Relaxed structures: I-42d CdGeAs2(100) on P63/mmc LiO(0001)

1 cell of CdGeAs2(100) on 8 of LiO(0001), with [010] along [11-20]; the film is strained by +4.0% and −4.7% in the plane and +0.7% along its normal. The learned potential PET-MAD placed the film on the substrate, for up to three pairs of terminations. DFT then relaxed up to 6 Å on each side of the interface, with the rest of the substrate held and the rest of the film rigid, and the same atoms of each slab alone.

The interface (32 As, 16 Cd, 16 Ge, 80 Li and 80 O atoms), relaxed in r2SCAN+rVV10:
224
Lattice="-6.2009 0 0 0 -10.7403 0 0 0 56" pbc="T T F"
Li -1.581 -8.076 6.554
Li -3.131 -5.391 6.554
Li -4.681 -2.706 6.554
Li -0.031 -0.021 6.554
O -0.042 -8.979 7.129
O -1.592 -6.294 7.129
O -3.142 -3.608 7.129
O -4.692 -0.923 7.129
O -3.033 -8.915 7.285
O -4.583 -6.23 7.285
O -6.133 -3.545 7.285
O -1.482 -0.86 7.285
Li -4.556 -9.789 7.815
Li -6.107 -7.104 7.815
Li -1.456 -4.419 7.815
Li -3.006 -1.734 7.815
Li -1.633 -9.895 8.036
Li -3.183 -7.21 8.036
Li -4.733 -4.525 8.036
Li -0.083 -1.84 8.036
O -0.026 -8.964 8.656
O -1.576 -6.279 8.656
O -3.126 -3.594 8.656
O -4.676 -0.909 8.656
O -3.083 -8.941 8.811
O -4.634 -6.256 8.811
O -6.184 -3.571 8.811
O -1.533 -0.886 8.811
Li -6.192 -10.736 9.829
Li -4.664 -8.062 9.845
Li -1.541 -8.051 9.829
Li -3.091 -5.366 9.829
Li -0.013 -5.377 9.845
Li -4.641 -2.681 9.829
Li -1.563 -2.692 9.845
Li -3.114 -0.007 9.845
O -4.651 -9.845 10.949
O -1.55 -9.845 10.949
O -3.1 -7.16 10.949
O 0 -7.16 10.949
O -4.651 -4.475 10.949
O -1.55 -4.475 10.949
O -3.1 -1.79 10.949
O 0 -1.79 10.949
Li -3.1 -8.95 11.719
Li 0 -8.95 11.719
Li -4.651 -6.265 11.719
Li -1.55 -6.265 11.719
Li -3.1 -3.58 11.719
Li 0 -3.58 11.719
Li -4.651 -0.895 11.719
Li -1.55 -0.895 11.719
O -4.651 -9.845 12.489
O -1.55 -9.845 12.489
O -3.1 -7.16 12.489
O 0 -7.16 12.489
O -4.651 -4.475 12.489
O -1.55 -4.475 12.489
O -3.1 -1.79 12.489
O 0 -1.79 12.489
Li -4.651 -8.055 13.609
Li -1.55 -8.055 13.609
Li -3.1 -5.37 13.609
Li 0 -5.37 13.609
Li -4.651 -2.685 13.609
Li -1.55 -2.685 13.609
Li -3.1 0 13.609
Li 0 0 13.609
O -3.1 -8.95 14.73
O 0 -8.95 14.73
O -4.651 -6.265 14.73
O -1.55 -6.265 14.73
O -3.1 -3.58 14.73
O 0 -3.58 14.73
O -4.651 -0.895 14.73
O -1.55 -0.895 14.73
Li -4.651 -9.845 15.5
Li -1.55 -9.845 15.5
Li -3.1 -7.16 15.5
Li 0 -7.16 15.5
Li -4.651 -4.475 15.5
Li -1.55 -4.475 15.5
Li -3.1 -1.79 15.5
Li 0 -1.79 15.5
O -3.1 -8.95 16.27
O 0 -8.95 16.27
O -4.651 -6.265 16.27
O -1.55 -6.265 16.27
O -3.1 -3.58 16.27
O 0 -3.58 16.27
O -4.651 -0.895 16.27
O -1.55 -0.895 16.27
Li -4.651 -8.055 17.391
Li -1.55 -8.055 17.391
Li -3.1 -5.37 17.391
Li 0 -5.37 17.391
Li -4.651 -2.685 17.391
Li -1.55 -2.685 17.391
Li -3.1 0 17.391
Li 0 0 17.391
O -4.651 -9.845 18.512
O -1.55 -9.845 18.512
O -3.1 -7.16 18.512
O 0 -7.16 18.512
O -4.651 -4.475 18.512
O -1.55 -4.475 18.512
O -3.1 -1.79 18.512
O 0 -1.79 18.512
Li -3.1 -8.95 19.281
Li 0 -8.95 19.281
Li -4.651 -6.265 19.281
Li -1.55 -6.265 19.281
Li -3.1 -3.58 19.281
Li 0 -3.58 19.281
Li -4.651 -0.895 19.281
Li -1.55 -0.895 19.281
O -4.65 -9.843 20.044
O -1.552 -9.848 20.047
O -3.102 -7.162 20.046
O 0 -7.163 20.042
O -4.655 -4.476 20.038
O -1.549 -4.482 20.041
O -3.102 -1.79 20.036
O -0.001 -1.795 20.041
Li -4.645 -8.04 21.144
Li -3.136 -5.335 21.139
Li -1.562 -8.067 21.171
Li -6.176 -5.34 21.176
Li -4.664 -2.693 21.16
Li -1.542 -2.694 21.204
Li -0.004 -0.067 21.158
Li -3.103 -0.046 21.166
O -3.089 -3.589 22.176
O -4.646 -0.884 22.214
O -0.011 -8.953 22.292
O -4.649 -6.272 22.251
O -1.521 -6.31 22.327
O -1.593 -0.929 22.317
O -3.096 -8.935 22.448
O -0.028 -3.612 22.37
Li -4.715 -9.893 23.024
Li -6.192 -7.18 22.954
Li -1.625 -4.555 23.044
Li -3.191 -1.858 22.991
Li -1.458 -9.914 23.112
Li -3.065 -7.059 23.109
Li -4.581 -4.411 23.172
Li -6.115 -1.772 23.253
O -3.046 -3.578 23.707
O -4.595 -0.856 23.737
O -6.135 -8.912 23.823
O -4.684 -6.291 23.776
O -1.606 -0.954 23.845
O -1.465 -6.317 23.865
O -0.067 -3.638 23.895
O -3.088 -8.973 23.982
Li -6.147 -5.381 24.622
Li -1.623 -2.739 24.585
Li -3.155 -0.108 24.637
Li -4.655 -8 24.65
Cd -1.425 -8.172 25.475
As -3.107 -4.419 26.545
As -0.109 -1.344 26.718
As -5.746 -6.805 26.805
As -3.037 -9.745 27.062
Ge -1.86 -2.762 27.489
Cd -4.775 -3.013 28.156
Ge -4.504 -8.212 28.294
Cd -1.403 -5.713 28.328
Ge -1.231 -10.689 28.396
As -2.582 -1.57 29.716
As -5.89 -9.523 29.779
As -3.097 -6.99 29.869
As -6.019 -4.327 30.05
Cd -1.328 -8.307 31.359
Ge -4.424 -5.623 31.358
Ge -1.327 -2.935 31.353
Cd -4.428 -0.246 31.354
As -2.879 -4.277 32.682
As -5.803 -6.963 32.858
As -6.155 -1.596 32.858
As -2.876 -9.653 33.035
Ge -4.428 -8.305 34.354
Cd -1.328 -5.616 34.355
Cd -4.428 -2.937 34.359
Ge -1.324 -0.253 34.358
As -5.979 -9.647 35.682
As -3.054 -6.966 35.858
As -2.702 -1.593 35.858
As -5.976 -4.283 36.035
Cd -1.328 -8.307 37.359
Ge -4.424 -5.623 37.358
Ge -1.327 -2.935 37.354
Cd -4.428 -0.246 37.355
As -2.879 -4.277 38.683
As -5.803 -6.963 38.859
As -6.155 -1.596 38.859
As -2.876 -9.653 39.035
Ge -4.428 -8.305 40.355
Cd -1.328 -5.616 40.356
Cd -4.428 -2.937 40.36
Ge -1.324 -0.253 40.359
As -5.979 -9.647 41.683
As -3.054 -6.966 41.859
As -2.702 -1.593 41.859
As -5.976 -4.283 42.036
Cd -1.328 -8.307 43.36
Ge -4.424 -5.623 43.359
Ge -1.327 -2.935 43.355
Cd -4.428 -0.246 43.356
As -2.858 -4.28 44.712
As -5.85 -6.948 44.766
As -6.169 -1.575 44.918
As -2.889 -9.631 45.007
Ge -4.49 -8.265 46.236
Cd -1.207 -5.536 46.413
Cd -4.25 -2.779 46.386
Ge -1.402 -0.225 46.434
As -0.006 -9.279 47.722
As -3.487 -6.602 47.748
As -5.31 -4.899 47.963
As -2.404 -1.755 48.043
Cd -4.349 -0.184 48.261
Ge -5.229 -6.746 49.499

The strained slab of I-42d CdGeAs2(100) alone (32 As, 16 Cd and 16 Ge atoms), relaxed in r2SCAN+rVV10:
64
Lattice="-6.2009 0 0 0 -10.7403 0 0 0 38.4" pbc="T T F"
Ge -2.219 -1.839 7.092
Cd -1.261 -8.423 8.299
As -5.504 -6.87 8.521
As -2.208 -3.759 8.548
As -0.42 -2.056 8.8
As -3.125 -10.055 8.851
Ge -4.534 -8.405 10.147
Cd -1.157 -5.861 10.201
Cd -4.285 -3.111 10.15
Ge -1.418 -0.367 10.312
As -6.02 -9.749 11.558
As -3.094 -7.055 11.649
As -2.756 -1.675 11.8
As -5.964 -4.342 11.858
Cd -1.349 -8.385 13.213
Ge -4.446 -5.7 13.212
Ge -1.349 -3.013 13.208
Cd -4.45 -0.324 13.209
As -2.9 -4.355 14.536
As -5.824 -7.041 14.713
As -6.176 -1.674 14.713
As -2.897 -9.73 14.889
Ge -4.449 -8.383 16.208
Cd -1.349 -5.694 16.209
Cd -4.45 -3.015 16.213
Ge -1.345 -0.33 16.212
As -6 -9.725 17.537
As -3.076 -7.044 17.713
As -2.724 -1.671 17.713
As -5.997 -4.36 17.889
Cd -1.349 -8.385 19.214
Ge -4.446 -5.7 19.213
Ge -1.349 -3.013 19.209
Cd -4.45 -0.324 19.21
As -2.9 -4.355 20.537
As -5.824 -7.041 20.713
As -6.176 -1.674 20.713
As -2.897 -9.73 20.89
Ge -4.449 -8.383 22.209
Cd -1.349 -5.694 22.21
Cd -4.45 -3.015 22.214
Ge -1.345 -0.33 22.213
As -6 -9.725 23.538
As -3.076 -7.044 23.714
As -2.724 -1.671 23.714
As -5.997 -4.36 23.89
Cd -1.349 -8.385 25.215
Ge -4.446 -5.7 25.214
Ge -1.349 -3.013 25.209
Cd -4.45 -0.324 25.21
As -5.872 -7.026 26.621
As -2.879 -4.358 26.566
As -6.19 -1.653 26.772
As -2.911 -9.708 26.862
Ge -4.511 -8.343 28.09
Cd -4.272 -2.857 28.24
Cd -1.228 -5.614 28.267
Ge -1.423 -0.303 28.289
As -0.028 -9.357 29.577
As -3.509 -6.68 29.603
As -5.331 -4.976 29.818
As -2.425 -1.832 29.897
Cd -4.371 -0.262 30.116
Ge -5.25 -6.824 31.353

The interface (32 As, 16 Cd, 16 Ge, 80 Li and 80 O atoms), relaxed in r2SCAN+rVV10:
224
Lattice="-6.2009 0 0 0 -10.7403 0 0 0 57.6" pbc="T T F"
Li -1.581 -8.076 6.676
Li -3.131 -5.391 6.676
Li -4.681 -2.706 6.676
Li -0.031 -0.021 6.676
O -0.042 -8.979 7.25
O -1.592 -6.294 7.25
O -3.142 -3.608 7.25
O -4.692 -0.923 7.25
O -3.033 -8.915 7.406
O -4.583 -6.23 7.406
O -6.133 -3.545 7.406
O -1.482 -0.86 7.406
Li -4.556 -9.789 7.937
Li -6.107 -7.104 7.937
Li -1.456 -4.419 7.937
Li -3.006 -1.734 7.937
Li -1.633 -9.895 8.158
Li -3.183 -7.21 8.158
Li -4.733 -4.525 8.158
Li -0.083 -1.84 8.158
O -0.026 -8.964 8.777
O -1.576 -6.279 8.777
O -3.126 -3.594 8.777
O -4.676 -0.909 8.777
O -3.083 -8.941 8.932
O -4.634 -6.256 8.932
O -6.184 -3.571 8.932
O -1.533 -0.886 8.932
Li -6.192 -10.736 9.95
Li -4.664 -8.062 9.966
Li -1.541 -8.051 9.95
Li -3.091 -5.366 9.95
Li -0.013 -5.377 9.966
Li -4.641 -2.681 9.95
Li -1.563 -2.692 9.966
Li -3.114 -0.007 9.966
O -4.651 -9.845 11.07
O -1.55 -9.845 11.07
O -3.1 -7.16 11.07
O 0 -7.16 11.07
O -4.651 -4.475 11.07
O -1.55 -4.475 11.07
O -3.1 -1.79 11.07
O 0 -1.79 11.07
Li -3.1 -8.95 11.84
Li 0 -8.95 11.84
Li -4.651 -6.265 11.84
Li -1.55 -6.265 11.84
Li -3.1 -3.58 11.84
Li 0 -3.58 11.84
Li -4.651 -0.895 11.84
Li -1.55 -0.895 11.84
O -4.651 -9.845 12.61
O -1.55 -9.845 12.61
O -3.1 -7.16 12.61
O 0 -7.16 12.61
O -4.651 -4.475 12.61
O -1.55 -4.475 12.61
O -3.1 -1.79 12.61
O 0 -1.79 12.61
Li -4.651 -8.055 13.731
Li -1.55 -8.055 13.731
Li -3.1 -5.37 13.731
Li 0 -5.37 13.731
Li -4.651 -2.685 13.731
Li -1.55 -2.685 13.731
Li -3.1 0 13.731
Li 0 0 13.731
O -3.1 -8.95 14.852
O 0 -8.95 14.852
O -4.651 -6.265 14.852
O -1.55 -6.265 14.852
O -3.1 -3.58 14.852
O 0 -3.58 14.852
O -4.651 -0.895 14.852
O -1.55 -0.895 14.852
Li -4.651 -9.845 15.621
Li -1.55 -9.845 15.621
Li -3.1 -7.16 15.621
Li 0 -7.16 15.621
Li -4.651 -4.475 15.621
Li -1.55 -4.475 15.621
Li -3.1 -1.79 15.621
Li 0 -1.79 15.621
O -3.1 -8.95 16.391
O 0 -8.95 16.391
O -4.651 -6.265 16.391
O -1.55 -6.265 16.391
O -3.1 -3.58 16.391
O 0 -3.58 16.391
O -4.651 -0.895 16.391
O -1.55 -0.895 16.391
Li -4.651 -8.055 17.512
Li -1.55 -8.055 17.512
Li -3.1 -5.37 17.512
Li 0 -5.37 17.512
Li -4.651 -2.685 17.512
Li -1.55 -2.685 17.512
Li -3.1 0 17.512
Li 0 0 17.512
O -4.651 -9.845 18.633
O -1.55 -9.845 18.633
O -3.1 -7.16 18.633
O 0 -7.16 18.633
O -4.651 -4.475 18.633
O -1.55 -4.475 18.633
O -3.1 -1.79 18.633
O 0 -1.79 18.633
Li -3.1 -8.95 19.402
Li 0 -8.95 19.402
Li -4.651 -6.265 19.402
Li -1.55 -6.265 19.402
Li -3.1 -3.58 19.402
Li 0 -3.58 19.402
Li -4.651 -0.895 19.402
Li -1.55 -0.895 19.402
O -4.65 -9.845 20.159
O -1.553 -9.847 20.165
O -3.103 -7.165 20.16
O 0 -7.161 20.154
O -4.653 -4.477 20.158
O -1.55 -4.475 20.154
O -3.1 -1.789 20.159
O -0.003 -1.789 20.162
Li -3.095 -10.737 21.331
Li -1.569 -8.064 21.291
Li -4.637 -8.046 21.315
Li -6.177 -5.359 21.294
Li -3.127 -5.389 21.284
Li -4.676 -2.7 21.294
Li -1.532 -2.679 21.312
Li -0.015 -0.01 21.302
O -1.538 -6.266 22.309
O -3.084 -3.572 22.333
O -6.195 -8.946 22.35
O -4.662 -6.279 22.418
O -0.01 -3.589 22.427
O -4.639 -0.886 22.355
O -3.127 -8.968 22.544
O -1.575 -0.907 22.542
Li -4.738 -9.877 23.15
Li -0.064 -7.194 23.09
Li -1.61 -4.519 23.085
Li -3.173 -1.846 23.138
Li -3.024 -7.119 23.346
Li -4.559 -4.43 23.325
Li -1.47 -9.791 23.367
Li -6.123 -1.744 23.354
O -1.493 -6.232 23.818
O -3.026 -3.563 23.847
O -6.151 -8.895 23.865
O -4.709 -6.283 23.935
O -0.039 -3.617 23.944
O -4.591 -0.861 23.87
O -3.179 -8.972 24.069
O -1.604 -0.947 24.067
Li -0.045 -5.396 24.639
Li -4.739 -8.008 24.725
Li -1.565 -2.787 24.71
Li -3.143 -0.027 24.663
As -1.324 -4.628 26.946
As -5.657 -6.286 27.153
Ge -3.275 -5.383 28.418
Ge -0.7 -7.931 28.522
Cd -2.725 -9.677 28.71
Cd -0.523 -2.919 28.717
As -5.135 -9.164 29.741
As -4.487 -3.715 29.792
As -1.865 -6.496 30.079
As -1.747 -1.043 30.051
Ge -0.136 -10.514 31.389
Cd -0.048 -5.044 31.352
Ge -3.268 -2.406 31.413
Cd -3.479 -7.971 31.467
As -4.814 -1.087 32.726
As -1.538 -9.147 32.903
As -1.89 -3.774 32.903
As -4.817 -6.463 33.079
Cd -3.264 -10.488 34.404
Ge -0.168 -7.803 34.403
Ge -3.265 -5.116 34.398
Cd -0.164 -2.426 34.399
As -1.714 -6.457 35.727
As -4.991 -9.144 35.903
As -4.639 -3.776 35.903
As -1.717 -1.093 36.079
Ge -0.165 -10.486 37.399
Cd -3.265 -7.797 37.4
Cd -0.164 -5.117 37.404
Ge -3.268 -2.433 37.403
As -4.814 -1.087 38.727
As -1.538 -9.147 38.903
As -1.89 -3.774 38.903
As -4.817 -6.463 39.08
Cd -3.264 -10.488 40.404
Ge -0.168 -7.803 40.403
Ge -3.265 -5.116 40.399
Cd -0.164 -2.426 40.4
As -1.714 -6.457 41.728
As -4.991 -9.144 41.904
As -4.639 -3.776 41.904
As -1.717 -1.093 42.08
Ge -0.165 -10.486 43.4
Cd -3.265 -7.797 43.401
Cd -0.164 -5.117 43.405
Ge -3.268 -2.433 43.404
As -4.814 -1.087 44.728
As -1.538 -9.147 44.904
As -1.89 -3.774 44.904
As -4.817 -6.463 45.081
Cd 0 -2.546 46.329
Ge -0.163 -7.782 46.406
Ge -3.319 -5.118 46.42
Cd -3.428 -10.355 46.452
As -1.705 -6.41 47.74
As -1.554 -1.026 47.712
As -4.511 -3.732 48.04
As -5.141 -9.037 48.081
Cd -0.728 -4.28 49.008
Cd -2.852 -8.302 49.139
Ge -2.733 -2.491 49.255
Ge -0.157 -10.731 49.424
As -3.936 -0.944 50.76
As -2.128 -10.021 50.963

The strained slab of I-42d CdGeAs2(100) alone (32 As, 16 Cd and 16 Ge atoms), relaxed in r2SCAN+rVV10:
64
Lattice="-6.2009 0 0 0 -10.7403 0 0 0 38.4" pbc="T T F"
As -1.331 -4.679 7.145
As -5.66 -6.31 7.369
Ge -3.289 -5.37 8.702
Ge -0.69 -7.921 8.835
Cd -2.703 -9.685 9.041
Cd -0.569 -2.981 8.954
As -5.127 -9.161 10.053
As -4.505 -3.705 10.069
As -1.732 -1.08 10.339
As -1.884 -6.474 10.371
Cd -0.039 -5.042 11.647
Ge -0.132 -10.53 11.68
Ge -3.272 -2.422 11.704
Cd -3.464 -7.971 11.768
As -4.824 -1.113 13.022
As -1.548 -9.172 13.198
As -1.9 -3.799 13.198
As -4.827 -6.488 13.375
Cd -3.274 -10.513 14.699
Ge -0.178 -7.829 14.698
Ge -3.275 -5.141 14.694
Cd -0.174 -2.452 14.695
As -1.724 -6.483 16.022
As -5 -9.169 16.198
As -4.648 -3.802 16.198
As -1.726 -1.118 16.375
Ge -0.174 -10.511 17.694
Cd -3.274 -7.822 17.695
Cd -0.174 -5.143 17.699
Ge -3.278 -2.458 17.698
As -4.824 -1.113 19.023
As -1.548 -9.172 19.199
As -1.9 -3.799 19.199
As -4.827 -6.488 19.375
Cd -3.274 -10.513 20.7
Ge -0.178 -7.829 20.699
Ge -3.275 -5.141 20.695
Cd -0.174 -2.452 20.696
As -1.724 -6.483 22.023
As -5 -9.169 22.199
As -4.648 -3.802 22.199
As -1.726 -1.118 22.376
Ge -0.174 -10.511 23.695
Cd -3.274 -7.822 23.696
Cd -0.174 -5.143 23.7
Ge -3.278 -2.458 23.699
As -4.824 -1.113 25.023
As -1.548 -9.172 25.2
As -1.9 -3.799 25.2
As -4.827 -6.488 25.376
Cd -0.01 -2.572 26.624
Cd -3.438 -10.38 26.748
Ge -0.172 -7.807 26.701
Ge -3.329 -5.144 26.716
As -1.714 -6.435 28.036
As -1.563 -1.052 28.007
As -4.52 -3.757 28.335
As -5.151 -9.062 28.377
Cd -0.738 -4.306 29.303
Cd -2.862 -8.327 29.434
Ge -2.743 -2.517 29.55
Ge -0.167 -0.016 29.719
As -3.946 -0.969 31.056
As -2.138 -10.047 31.258
